Relaxed point defects in Li2CuI3 (Cmc21)

Each is one defect in a periodic cell, named by the atoms that it adds and removes. Nearby atoms may have rearranged, and its site needn't be the most stable one. Unless it was free, the lattice is the bulk crystal's, which may come from another functional.

Te in place of one I atom (Cu8I23Li16Te, charge +1), loosely relaxed in r2SCAN:
48
Lattice="0 -7.6958 7.2385 0 -7.6958 -7.2385 13.3348 0 0" pbc="T T T"
Cu 0.038 -5.014 -3.808
Li 11.143 -8.969 -3.586
Li 2.21 -8.949 -3.645
Cu 6.676 -8.942 -3.621
Li 8.904 -5.192 -3.572
Li 4.474 -5.123 -3.617
I 4.528 -10.197 -2.78
I 8.804 -10.213 -2.767
I 2.091 -6.303 -2.787
I 11.241 -6.376 -2.68
I 0.044 -10.382 -2.628
I 6.656 -6.525 -2.621
Li 11.037 -14.118 -0.07
Li 2.163 -13.884 -0.073
Cu 6.625 -14.166 -0.001
Cu 0.141 -10.439 0.029
Li 8.901 -10.309 -0.01
Li 4.579 -10.226 -0.016
Cu 6.68 -6.442 -0.009
Li 2.224 -6.342 -0.018
Li 8.838 -2.55 0.026
Li 4.398 -2.489 -0.004
Li 11.16 -6.443 0.052
Cu 0.007 -2.577 0.071
I 2.214 -9.008 0.814
I 4.552 -5.143 0.838
I 2.063 -1.167 0.831
I 4.533 -12.854 0.852
I 8.734 -12.909 0.879
I 11.336 -9.202 0.889
I 8.83 -5.2 0.853
I 11.181 -1.344 0.878
Te 13.137 -12.713 1.02
I 6.754 -8.849 1.014
I 0.011 -5.02 0.996
I 6.622 -1.174 1.005
Li 2.203 -8.998 3.597
Cu 6.69 -8.926 3.632
Li 4.476 -5.132 3.599
Li 8.846 -5.148 3.608
Cu 13.321 -5.098 3.613
Li 11.155 -9.083 3.68
I 2.132 -6.352 4.432
I 11.183 -6.405 4.393
I 4.538 -10.188 4.468
I 8.792 -10.232 4.497
I 6.658 -6.513 4.631
I 0.044 -10.395 4.686

Te in place of one I atom (Cu8I23Li16Te, charge +3), loosely relaxed in r2SCAN:
48
Lattice="0 -7.6958 7.2385 0 -7.6958 -7.2385 13.3348 0 0" pbc="T T T"
Li 2.169 -8.973 -3.771
Cu 0.117 -5.127 -3.822
Li 11.139 -9.043 -3.742
Cu 6.733 -8.973 -3.572
Li 8.986 -5.165 -3.615
Te 2.347 -6.124 -3.345
I 11.358 -6.398 -2.896
I 8.838 -10.284 -2.838
I 4.521 -10.122 -2.796
I 0.029 -10.35 -2.684
I 6.836 -6.579 -2.592
Li 4.606 -5.066 -2.113
Cu 7.225 -14.498 -0.237
Li 11.096 -6.439 -0.151
Li 1.984 -14.163 -0.125
Li 10.985 -14.082 -0.072
Cu 13.228 -10.261 -0.094
Li 8.837 -10.21 -0.106
Li 4.401 -9.821 -0.088
Li 8.839 -2.604 -0.056
Cu 13.192 -2.63 -0.123
Cu 6.775 -6.51 -0.006
Li 4.413 -2.374 0.022
I 1.98 -1.393 0.736
I 11.131 -1.329 0.746
I 13.19 -12.682 0.819
I 2.015 -8.978 0.811
I 11.142 -9.021 0.788
I 8.844 -5.203 0.811
I 4.606 -5.127 0.759
I 8.703 -12.805 0.873
I 13.208 -4.995 0.935
I 6.679 -8.874 1.033
I 6.691 -1.203 1.038
Li 2.182 -6.312 1.368
I 3.963 -13.261 1.7
Li 11.129 -9.026 3.535
Li 9.004 -5.208 3.545
Cu 13.303 -5.032 3.54
Li 2.183 -9.062 3.598
Cu 6.717 -8.967 3.645
Li 4.619 -5.028 3.594
I 2.212 -6.289 4.3
I 8.827 -10.236 4.441
I 11.289 -6.415 4.431
I 13.321 -10.448 4.537
I 4.558 -10.088 4.521
I 6.731 -6.523 4.566

Te in place of one I atom (Cu8I23Li16Te, charge +2, atomic moments summing to 0.9 μB), relaxed in r2SCAN:
48
Lattice="0 -7.6958 7.2385 0 -7.6958 -7.2385 13.3348 0 0" pbc="T T T"
Cu 0.156 -5.121 -3.851
Li 2.238 -8.961 -3.802
Li 11.16 -9.017 -3.729
Cu 6.716 -8.987 -3.57
Li 9.001 -5.159 -3.592
Te 2.381 -6.135 -3.417
I 11.382 -6.377 -2.89
I 8.858 -10.253 -2.819
I 4.534 -10.178 -2.76
I 0.066 -10.309 -2.726
I 6.829 -6.57 -2.622
Li 4.589 -5.11 -2.103
Cu 7.219 -14.49 -0.205
Cu 13.205 -2.609 -0.154
Li 1.93 -14.167 -0.134
Li 10.975 -14.072 -0.084
Li 8.847 -10.201 -0.088
Cu 13.23 -10.226 -0.138
Li 11.084 -6.403 -0.145
Li 4.405 -9.951 -0.036
Cu 6.764 -6.513 -0.036
Li 8.86 -2.59 -0.044
Li 4.446 -2.404 -0.001
I 2.019 -1.403 0.701
I 13.156 -12.649 0.792
I 2.04 -9.005 0.822
I 11.146 -8.982 0.775
I 8.821 -5.189 0.828
I 4.585 -5.147 0.768
I 11.146 -1.302 0.754
I 8.713 -12.794 0.891
I 13.205 -4.983 0.91
I 6.665 -8.884 1.013
I 6.689 -1.221 1.037
Li 2.154 -6.335 1.361
I 3.966 -13.227 1.59
Li 11.125 -8.983 3.527
Cu 13.294 -5.009 3.517
Li 2.203 -9.105 3.609
Cu 6.735 -8.965 3.622
Li 8.96 -5.17 3.562
Li 4.597 -5.073 3.613
I 2.183 -6.322 4.286
I 8.846 -10.226 4.449
I 11.264 -6.375 4.42
I 13.298 -10.41 4.502
I 4.586 -10.136 4.503
I 6.728 -6.529 4.581
